Relaxed structures from a DFT study of these cases:
- MoCl5 adsorbed on a full inhibitor layer of butanethiol (bound by BuSH + OH* → C4H9S* + H2O; 3.0 per nm²) on hydroxylated monoclinic ZrO2(-111), with 4.5 bridging OH per nm²
- the reaction O-H* + MoCl5 → O-MoCl4* + HCl at a full inhibitor layer of butanethiol (bound by BuSH + OH* → C4H9S* + H2O; 3.0 per nm²) on hydroxylated monoclinic ZrO2(-111), with 4.5 bridging OH per nm²
- the reaction [C4H9S]* + MoCl5 → Cl* + [C4H9S]MoCl4 at a full inhibitor layer of butanethiol (bound by BuSH + OH* → C4H9S* + H2O; 3.0 per nm²) on hydroxylated monoclinic ZrO2(-111), with 4.5 bridging OH per nm²
- MoCl5 adsorbed on a full inhibitor layer of butanethiol (bound by BuSH + OH* → C4H9S* + H2O; 3.0 per nm²), less one molecule per cell, on hydroxylated monoclinic ZrO2(-111), with 4.5 bridging OH per nm²
- the reaction MoCl5 → MoCl4* + Cl* at a full inhibitor layer of butanethiol (bound by BuSH + OH* → C4H9S* + H2O; 3.0 per nm²), less one molecule per cell, on hydroxylated monoclinic ZrO2(-111), with 4.5 bridging OH per nm²
- the reaction O-H* + MoCl5 → O-MoCl4* + HCl at a full inhibitor layer of butanethiol (bound by BuSH + OH* → C4H9S* + H2O; 3.0 per nm²), less one molecule per cell, on hydroxylated monoclinic ZrO2(-111), with 4.5 bridging OH per nm²
- the reaction [C4H9S]* + MoCl5 → Cl* + [C4H9S]MoCl4 at a full inhibitor layer of butanethiol (bound by BuSH + OH* → C4H9S* + H2O; 3.0 per nm²), less one molecule per cell, on hydroxylated monoclinic ZrO2(-111), with 4.5 bridging OH per nm²

They can include metastable forms and reference structures, such as a clean host or a free molecule. Learned potentials proposed many of the starting structures, and made any amorphous part.

A slab (C12Cl4H35MoO75S3Zr36, net moment 1 μB), relaxed in r2SCAN+rVV10 with the first 45 atoms held:
166
Lattice="11.9703 0 0 -4.9808 11.1149 0 0 0 30" pbc="T T F"
H 0.136 2.003 6.001
H 6.455 5.707 6.001
H 0.808 9.414 6
H 7.439 2.711 6.131
H 1.79 6.416 6.131
H -3.862 10.115 6.135
O -0.314 2.757 6.399
O 6.005 6.461 6.4
O 0.357 10.167 6.4
O 7.946 3.331 6.665
O 2.297 7.037 6.664
O -3.355 10.739 6.665
O 10.665 0.424 7.316
O 5.014 4.129 7.315
O -0.636 7.834 7.316
O 4.149 0.677 7.63
O 8.146 0.699 7.563
Zr 9.684 2.355 7.648
O -1.501 4.382 7.631
O 2.496 4.404 7.561
Zr 4.033 6.059 7.648
O -3.155 8.109 7.562
O 4.819 8.087 7.63
Zr -1.617 9.764 7.648
Zr 3.741 2.632 8.046
Zr -1.91 6.337 8.046
Zr 4.411 10.042 8.046
Zr 6.226 0.108 8.101
Zr 0.575 3.813 8.1
Zr 6.894 7.518 8.101
O 1.751 2.014 8.175
O 8.07 5.719 8.178
O 2.42 9.424 8.178
Zr 0.501 0.4 8.405
Zr 6.821 4.106 8.405
Zr 1.17 7.811 8.405
O 5.89 2.14 8.743
O 0.24 5.845 8.743
O 6.559 9.55 8.743
O -0.659 2.231 9.026
O 5.661 5.936 9.027
O 0.01 9.641 9.027
O 8.57 3.07 9.241
O 2.919 6.775 9.241
O -2.731 10.48 9.241
O 3.805 3.014 9.996
O -1.846 6.725 9.976
O 4.468 10.431 9.984
O 6.684 0.178 10.331
O 1.045 3.905 10.321
O 7.342 7.609 10.299
O 0.248 0.324 10.544
O 6.553 4.013 10.543
O 0.927 7.72 10.55
Zr -0.1 5.731 10.832
Zr 6.224 9.452 10.842
Zr 5.552 2.029 10.875
O 4.248 0.454 11.024
O -1.412 4.175 11.003
O 4.906 7.882 11.009
Zr 6.059 6.032 11.142
Zr -0.277 2.347 11.16
Zr 0.396 9.732 11.189
Zr 8.611 3.571 11.274
Zr 2.994 7.257 11.268
Zr -2.674 10.963 11.258
O 9.741 1.734 11.425
O 4.093 5.436 11.438
O -1.558 9.134 11.421
Zr 8.426 0.166 11.578
Zr 2.818 3.838 11.599
Zr -2.89 7.558 11.56
O 1.8 1.884 11.891
O 8.096 5.588 11.853
O 2.486 9.245 11.922
O 7.299 1.999 12.101
O 1.643 5.689 12.118
O -4.004 9.409 12.079
O -1.122 6.591 12.414
O 5.205 10.311 12.439
O 4.544 2.869 12.49
O 6.069 6.566 13.127
O -0.2 2.866 13.153
O 0.47 10.23 13.191
O 8.933 3.652 13.433
O -2.326 11.053 13.417
O 3.353 7.287 13.578
O 8.078 0.065 13.675
O 2.567 3.835 13.735
O -3.216 7.485 13.651
Zr 1.494 1.786 14.02
Zr 7.772 5.53 14.102
Zr 2.226 9.192 14.068
O 0.264 0.202 14.24
Zr 1.961 5.805 14.209
O 0.891 7.611 14.194
Zr 7.73 2.097 14.3
O 6.507 3.871 14.269
Zr -1.121 7.006 14.349
Zr -3.513 9.507 14.276
Zr 5.231 10.75 14.375
Zr 4.586 3.205 14.534
O 9.787 1.582 14.745
O -1.489 8.969 14.75
O 6.506 8.997 14.749
O 5.772 1.488 14.755
Zr -1.347 3.613 14.756
O 0.129 5.238 14.767
Zr 5.268 7.422 14.797
Zr -0.64 10.983 14.774
O 3.28 1.714 15.082
O -2.326 5.499 15.079
O 4.006 9.239 15.134
O 3.696 5.331 15.546
O 0.376 2.628 15.63
O 6.729 6.319 15.555
O 1.071 10.01 15.718
H 0.816 3.027 16.396
S 8.799 3.009 16.646
H 1.489 10.219 16.558
H -0.288 7.856 16.75
S -2.546 10.291 16.66
H 11.714 0.51 16.783
H 8.303 5.326 17.094
H -0.128 6.08 17.068
Cl 4.807 3.417 17.234
S 1.94 7.329 17.169
H 2.052 1.445 17.285
Mo 3.375 5.527 17.4
C 0.148 7.081 17.4
Cl 4.953 7.326 17.498
C 1.692 0.496 17.685
C 8.181 4.4 17.654
H 4.601 10.445 17.676
C 0.175 0.467 17.789
H 7.113 4.249 17.808
Cl 1.534 4.186 17.929
H 6.872 9.466 18.074
H -0.145 1.4 18.272
H -0.426 9.467 18.558
C 6.586 10.405 18.56
H 2.14 0.381 18.677
C 5.07 10.506 18.665
H -1.989 4.649 18.816
C -0.297 7.348 18.831
H -1.376 7.155 18.859
C 8.909 4.484 18.986
H 9.753 0.345 19.107
H 8.405 6.555 19.3
C -0.032 8.771 19.307
H 4.65 9.7 19.268
H 1.048 8.944 19.369
H 8.826 3.531 19.52
H 0.172 6.62 19.501
Cl 3.918 5.377 19.64
H 7.026 10.38 19.563
C 8.338 5.607 19.848
H 7.268 5.43 20
H -1.764 8.908 20.597
C -0.681 9.048 20.655
H -0.491 10.07 20.986
H -1.862 5.922 21.065
C 9.04 5.728 21.194
H -0.301 8.371 21.424
H 8.941 4.805 21.769
H 8.624 6.541 21.792

A slab (C12H36O75S3Zr36), relaxed in r2SCAN+rVV10 with the first 45 atoms held:
162
Lattice="11.9703 0 0 -4.9808 11.1149 0 0 0 27.5" pbc="T T F"
H 0.136 2.003 6.001
H 6.455 5.707 6.001
H 0.808 9.414 6
H 7.439 2.711 6.131
H 1.79 6.416 6.131
H -3.862 10.115 6.135
O -0.314 2.757 6.399
O 6.005 6.461 6.4
O 0.357 10.167 6.4
O 7.946 3.331 6.665
O 2.297 7.037 6.664
O -3.355 10.739 6.665
O 10.665 0.424 7.316
O 5.014 4.129 7.315
O -0.636 7.834 7.316
O 4.149 0.677 7.63
O 8.146 0.699 7.563
Zr 9.684 2.355 7.648
O -1.501 4.382 7.631
O 2.496 4.404 7.561
Zr 4.033 6.059 7.648
O -3.155 8.109 7.562
O 4.819 8.087 7.63
Zr -1.617 9.764 7.647
Zr 3.741 2.632 8.046
Zr -1.91 6.337 8.046
Zr 4.411 10.042 8.046
Zr 6.226 0.108 8.101
Zr 0.575 3.813 8.1
Zr 6.894 7.518 8.101
O 1.751 2.014 8.175
O 8.07 5.719 8.178
O 2.42 9.424 8.178
Zr 0.501 0.4 8.405
Zr 6.821 4.106 8.405
Zr 1.17 7.811 8.405
O 5.89 2.14 8.743
O 0.24 5.845 8.743
O 6.559 9.55 8.743
O -0.659 2.231 9.026
O 5.661 5.936 9.027
O 0.01 9.641 9.027
O 8.57 3.07 9.241
O 2.919 6.775 9.241
O -2.731 10.48 9.241
O 3.803 3.011 9.992
O -1.861 6.712 9.982
O 4.46 10.413 9.993
O 6.685 0.189 10.329
O 1.028 3.883 10.307
O 7.347 7.599 10.305
O 0.244 0.315 10.545
O 6.567 4.014 10.54
O 0.914 7.731 10.54
Zr -0.091 5.732 10.843
Zr 6.222 9.438 10.846
Zr 5.557 2.032 10.857
O 4.252 0.469 11.049
O 4.913 7.872 11.04
O -1.401 4.168 11.056
Zr 6.051 6.029 11.13
Zr -0.272 2.327 11.17
Zr 0.394 9.743 11.179
Zr 8.626 3.542 11.265
Zr 2.961 7.248 11.273
Zr -2.681 10.968 11.267
O 9.732 1.72 11.409
O 4.103 5.435 11.431
O -1.563 9.15 11.408
Zr 8.423 0.147 11.6
Zr 2.776 3.866 11.581
Zr -2.874 7.575 11.572
O 1.803 1.874 11.889
O 8.112 5.564 11.88
O 2.453 9.258 11.913
O 7.298 1.993 12.121
O 1.646 5.691 12.06
O -3.999 9.407 12.086
O -1.094 6.662 12.414
O 4.576 2.934 12.462
O 5.209 10.305 12.451
O 6.138 6.547 13.137
O -0.228 2.745 13.178
O 0.448 10.2 13.207
O 8.951 3.655 13.449
O -2.334 11.069 13.445
O 3.283 7.322 13.475
O 8.08 0.026 13.704
O 2.477 3.77 13.679
O -3.212 7.45 13.668
Zr 1.509 1.772 14.049
Zr 7.871 5.481 14.037
Zr 2.176 9.165 14.072
O 0.259 0.172 14.326
Zr 7.741 2.063 14.325
Zr -3.541 9.479 14.31
Zr 4.573 3.314 14.413
O 6.583 3.905 14.388
Zr 2.06 5.73 14.375
Zr -1.078 6.981 14.366
O 0.94 7.561 14.442
Zr 5.245 10.669 14.4
O 0.074 5.157 14.552
Zr 5.08 7.285 14.65
O 6.479 8.886 14.7
O 5.799 1.516 14.796
O 9.809 1.525 14.764
Zr -1.299 3.577 14.766
O -1.484 8.965 14.752
Zr -0.639 11.008 14.787
O 4.165 5.34 14.937
O 3.325 1.787 15.109
O -2.339 5.485 15.13
O 3.982 9.117 15.148
O 0.457 2.705 15.719
O 6.705 6.361 15.719
O 1.074 10.037 15.752
H 1.009 3.359 16.194
H 6.452 5.647 16.314
H 1.562 10.476 16.455
S -2.597 10.276 16.649
S 8.798 2.887 16.673
H 11.52 0.445 16.762
S 2.143 5.452 16.911
H -0.275 5.673 16.982
H 8.297 5.181 17.145
H 0.653 7.994 17.327
H 6.775 9.144 17.334
H 1.703 1.361 17.357
H 6.966 4.104 17.647
C 8.054 4.24 17.642
C -0.04 0.144 17.732
C 1.471 0.352 17.696
C 0.542 5.872 17.686
H 5.383 9.856 18.129
C 6.479 9.855 18.111
C 0.502 7.313 18.173
H -1.632 7.639 18.179
H 11.52 0.868 18.447
H 0.403 5.189 18.529
H 1.897 0.233 18.696
H -0.537 9.807 18.802
H 1.349 7.473 18.85
C -0.798 7.663 18.892
H 9.67 4.351 19.046
C 8.576 4.286 19.071
H 8.275 6.4 19.296
H -3.877 9.226 19.415
C -0.729 9.034 19.549
C 7.013 9.376 19.455
H 8.331 3.354 19.589
H -1.012 6.899 19.649
H 6.562 8.424 19.741
H 6.916 5.428 19.827
C 8.011 5.481 19.831
H -1.663 9.288 20.055
H 6.802 10.099 20.248
H 0.073 9.069 20.291
H -2.364 5.622 21.293
C 8.516 5.558 21.265
H 8.224 4.672 21.833
H 8.118 6.433 21.783

A slab (C12Cl5H36MoO75S3Zr36, net moment 1 μB), relaxed in r2SCAN+rVV10 with the first 45 atoms held:
168
Lattice="11.9703 0 0 -4.9808 11.1149 0 0 0 30" pbc="T T F"
H 0.136 2.003 6.001
H 6.455 5.707 6.001
H 0.808 9.414 6
H 7.439 2.711 6.131
H 1.79 6.416 6.131
H -3.862 10.115 6.135
O -0.314 2.757 6.399
O 6.005 6.461 6.4
O 0.357 10.167 6.4
O 7.946 3.331 6.665
O 2.297 7.037 6.664
O -3.355 10.739 6.665
O 10.665 0.424 7.316
O 5.014 4.129 7.315
O -0.636 7.834 7.316
O 4.149 0.677 7.63
O 8.146 0.699 7.563
Zr 9.684 2.355 7.648
O -1.501 4.382 7.631
O 2.496 4.404 7.561
Zr 4.033 6.059 7.648
O -3.155 8.109 7.562
O 4.819 8.087 7.63
Zr -1.617 9.764 7.648
Zr 3.741 2.632 8.046
Zr -1.91 6.337 8.046
Zr 4.411 10.042 8.046
Zr 6.226 0.108 8.101
Zr 0.575 3.813 8.1
Zr 6.894 7.518 8.101
O 1.751 2.014 8.175
O 8.07 5.719 8.178
O 2.42 9.424 8.178
Zr 0.501 0.4 8.405
Zr 6.821 4.106 8.405
Zr 1.17 7.811 8.405
O 5.89 2.14 8.743
O 0.24 5.845 8.743
O 6.559 9.55 8.743
O -0.659 2.231 9.026
O 5.661 5.936 9.027
O 0.01 9.641 9.027
O 8.57 3.07 9.241
O 2.919 6.775 9.241
O -2.731 10.48 9.241
O 3.803 3.008 9.993
O -1.856 6.703 9.985
O 4.462 10.413 9.989
O 6.68 0.194 10.327
O 1.035 3.896 10.318
O 7.346 7.6 10.31
O 0.24 0.312 10.544
O 6.56 4.016 10.545
O 0.916 7.721 10.542
Zr -0.095 5.732 10.837
Zr 6.225 9.443 10.846
Zr 5.551 2.037 10.87
O 4.249 0.465 11.048
O -1.402 4.171 11.049
O 4.916 7.872 11.033
Zr -0.275 2.329 11.167
Zr 6.046 6.034 11.163
Zr 0.392 9.744 11.171
Zr 8.62 3.549 11.263
Zr 2.977 7.265 11.264
Zr -2.681 10.959 11.265
O 9.732 1.726 11.402
O 4.091 5.437 11.435
O -1.565 9.14 11.398
Zr 8.423 0.154 11.587
Zr 2.795 3.841 11.585
Zr -2.878 7.571 11.571
O 1.799 1.863 11.879
O 8.106 5.571 11.872
O 2.451 9.268 11.889
O 7.3 1.996 12.116
O 1.651 5.695 12.103
O -4.004 9.402 12.09
O -1.079 6.651 12.42
O 5.206 10.31 12.444
O 4.556 2.917 12.477
O -0.228 2.747 13.174
O 6.104 6.527 13.185
O 0.439 10.182 13.199
O 8.953 3.656 13.439
O -2.344 11.048 13.436
O 3.293 7.363 13.459
O 8.065 0.031 13.682
O 2.453 3.747 13.683
O -3.21 7.446 13.656
Zr 1.505 1.749 14.033
Zr 7.859 5.469 14.037
Zr 2.181 9.183 14.052
Zr 2.057 5.745 14.234
O 0.249 0.157 14.316
Zr 7.713 2.068 14.307
O 6.556 3.887 14.299
Zr -3.555 9.464 14.31
Zr -1.076 6.981 14.367
Zr 5.234 10.674 14.392
Zr 4.553 3.324 14.471
O 0.961 7.553 14.467
O 0.106 5.159 14.628
O 9.779 1.527 14.745
O 6.467 8.888 14.726
O 5.785 1.509 14.781
Zr -1.313 3.572 14.758
Zr 5.066 7.292 14.761
O -1.486 8.951 14.75
Zr -0.645 11.008 14.779
O 4.031 5.372 14.904
O 3.302 1.763 15.089
O -2.318 5.484 15.112
O 3.97 9.144 15.135
O 0.422 2.635 15.706
O 6.795 6.319 15.671
O 1.084 10.055 15.727
H 0.931 3.171 16.327
H 6.697 5.884 16.524
H 1.55 10.446 16.471
S -2.56 10.278 16.638
S 8.858 2.933 16.668
H 11.605 0.567 16.878
H 0.257 8.126 16.889
S 1.868 5.402 17.083
H 8.641 5.252 17.25
H -0.465 5.813 17.198
Cl 4.838 3.638 17.26
H 1.869 1.383 17.367
H 6.799 9.26 17.371
Cl 4.576 7.086 17.526
C 1.597 0.386 17.717
C 0.083 0.236 17.82
C 8.425 4.318 17.776
C 0.373 6.163 17.811
C 0.48 7.688 17.865
H 7.359 4.276 18.013
H 1.517 7.96 18.08
C 6.575 9.955 18.188
H 5.483 9.989 18.264
H -0.162 10.36 18.317
H -0.264 0.956 18.573
H -1.466 8.243 18.619
H 2.064 0.253 18.697
Mo 3.573 5.102 18.699
H -1.665 4.031 18.777
H 0.259 5.735 18.807
C -0.42 8.3 18.937
C 9.262 4.236 19.049
C -0.052 9.751 19.217
H -2.449 6.355 19.25
H -3.733 9.247 19.396
C 7.158 9.402 19.481
H 8.934 3.379 19.648
H 0.982 9.828 19.565
Cl 2.695 3.269 19.688
H 6.707 8.439 19.729
C 9.199 5.515 19.874
H -0.33 7.717 19.86
Cl 5.467 5.301 20.018
H -0.696 10.181 19.985
H 8.161 5.726 20.147
Cl 2.507 6.529 20.145
H 6.982 10.082 20.32
H -0.865 5.238 20.882
C -1.912 5.441 21.128
H -1.945 6.374 21.692
H 9.719 4.639 21.789

A slab (C8ClH27O75S2Zr36), relaxed in r2SCAN+rVV10 with the first 45 atoms held:
149
Lattice="11.9703 0 0 -4.9808 11.1149 0 0 0 30" pbc="T T F"
H 0.136 2.003 6.001
H 6.455 5.707 6.001
H 0.808 9.414 6
H 7.439 2.711 6.131
H 1.79 6.416 6.131
H -3.862 10.115 6.135
O -0.314 2.757 6.399
O 6.005 6.461 6.4
O 0.357 10.167 6.4
O 7.946 3.331 6.665
O 2.297 7.037 6.664
O -3.355 10.739 6.665
O 10.665 0.424 7.316
O 5.014 4.129 7.315
O -0.636 7.834 7.316
O 4.149 0.677 7.63
O 8.146 0.699 7.563
Zr 9.684 2.355 7.648
O -1.501 4.382 7.631
O 2.496 4.404 7.561
Zr 4.033 6.059 7.648
O -3.155 8.109 7.562
O 4.819 8.087 7.63
Zr -1.617 9.764 7.648
Zr 3.741 2.632 8.046
Zr -1.91 6.337 8.046
Zr 4.411 10.042 8.046
Zr 6.226 0.108 8.101
Zr 0.575 3.813 8.1
Zr 6.894 7.518 8.101
O 1.751 2.014 8.175
O 8.07 5.719 8.178
O 2.42 9.424 8.178
Zr 0.501 0.4 8.405
Zr 6.821 4.106 8.405
Zr 1.17 7.811 8.405
O 5.89 2.14 8.743
O 0.24 5.845 8.743
O 6.559 9.55 8.743
O -0.659 2.231 9.026
O 5.661 5.936 9.027
O 0.01 9.641 9.027
O 8.57 3.07 9.241
O 2.919 6.775 9.241
O -2.731 10.48 9.241
O 3.804 2.995 9.984
O -1.855 6.702 9.992
O 4.458 10.407 9.988
O 6.682 0.189 10.319
O 1.027 3.898 10.312
O 7.348 7.6 10.324
O 0.236 0.308 10.539
O 6.559 4.019 10.546
O 0.917 7.722 10.542
Zr -0.107 5.735 10.834
Zr 6.229 9.446 10.847
Zr 5.566 2.026 10.853
O 4.251 0.464 11.047
O -1.405 4.171 11.05
O 4.921 7.872 11.053
Zr -0.283 2.326 11.17
Zr 6.044 6.036 11.191
Zr 0.393 9.742 11.174
Zr 8.613 3.551 11.269
Zr 2.983 7.272 11.263
Zr -2.679 10.956 11.263
O 9.732 1.729 11.406
O 4.075 5.434 11.423
O -1.56 9.135 11.406
Zr 2.782 3.838 11.547
Zr 8.422 0.156 11.588
Zr -2.876 7.566 11.588
O 1.785 1.851 11.866
O 8.111 5.568 11.882
O 2.452 9.268 11.896
O 7.295 1.999 12.105
O 1.644 5.7 12.097
O -3.995 9.406 12.094
O 4.558 2.924 12.443
O -1.058 6.639 12.449
O 5.213 10.331 12.429
O -0.227 2.781 13.182
O 6.073 6.444 13.217
O 0.446 10.195 13.196
O -2.329 11.062 13.45
O 8.935 3.644 13.452
O 3.289 7.351 13.473
O 2.43 3.721 13.618
O 8.07 0.049 13.673
O -3.213 7.444 13.66
Zr 1.51 1.754 14.032
Zr 7.835 5.468 14.049
Zr 2.177 9.186 14.064
Zr 2.064 5.726 14.175
O 0.262 0.159 14.296
Zr 7.72 2.058 14.334
Zr -3.557 9.459 14.314
Zr 4.545 3.306 14.395
O 6.55 3.873 14.384
Zr -1.057 6.974 14.4
Zr 5.239 10.688 14.378
O 0.981 7.545 14.53
O 5.764 1.489 14.732
O 6.458 8.899 14.704
O 9.803 1.539 14.763
Zr -1.315 3.572 14.775
O 0.169 5.161 14.774
O -1.483 8.94 14.752
Zr -0.643 11.007 14.782
O 3.948 5.268 14.944
Zr 5.04 7.326 14.854
O 3.296 1.803 15.129
O -2.307 5.47 15.1
O 3.972 9.189 15.083
O 0.41 2.605 15.713
O 6.824 6.384 15.662
O 1.076 10.067 15.741
H 0.896 3.083 16.391
H 0.97 9.485 16.5
H 6.768 6.157 16.594
S 8.778 2.907 16.667
S -2.552 10.252 16.658
H 11.62 0.504 16.794
H 8.415 5.195 17.222
Cl 4.391 7.135 17.265
H 1.852 1.344 17.399
H 6.923 4.243 17.409
H 6.815 9.2 17.378
C 7.999 4.261 17.608
C 1.567 0.344 17.729
C 0.049 0.195 17.765
H 5.426 9.946 18.119
C 6.52 9.925 18.142
H -0.336 0.933 18.481
H 1.991 0.197 18.724
C 8.257 4.177 19.104
H 9.337 4.119 19.282
H 8.115 6.302 19.39
H 7.825 3.256 19.507
H -3.902 9.275 19.525
C 6.987 9.434 19.504
H 6.603 5.454 19.625
C 7.679 5.394 19.822
H 6.509 8.484 19.751
H 6.738 10.15 20.292
C 7.931 5.371 21.323
H 9.001 5.34 21.539
H 7.474 4.493 21.785
H 7.518 6.257 21.808
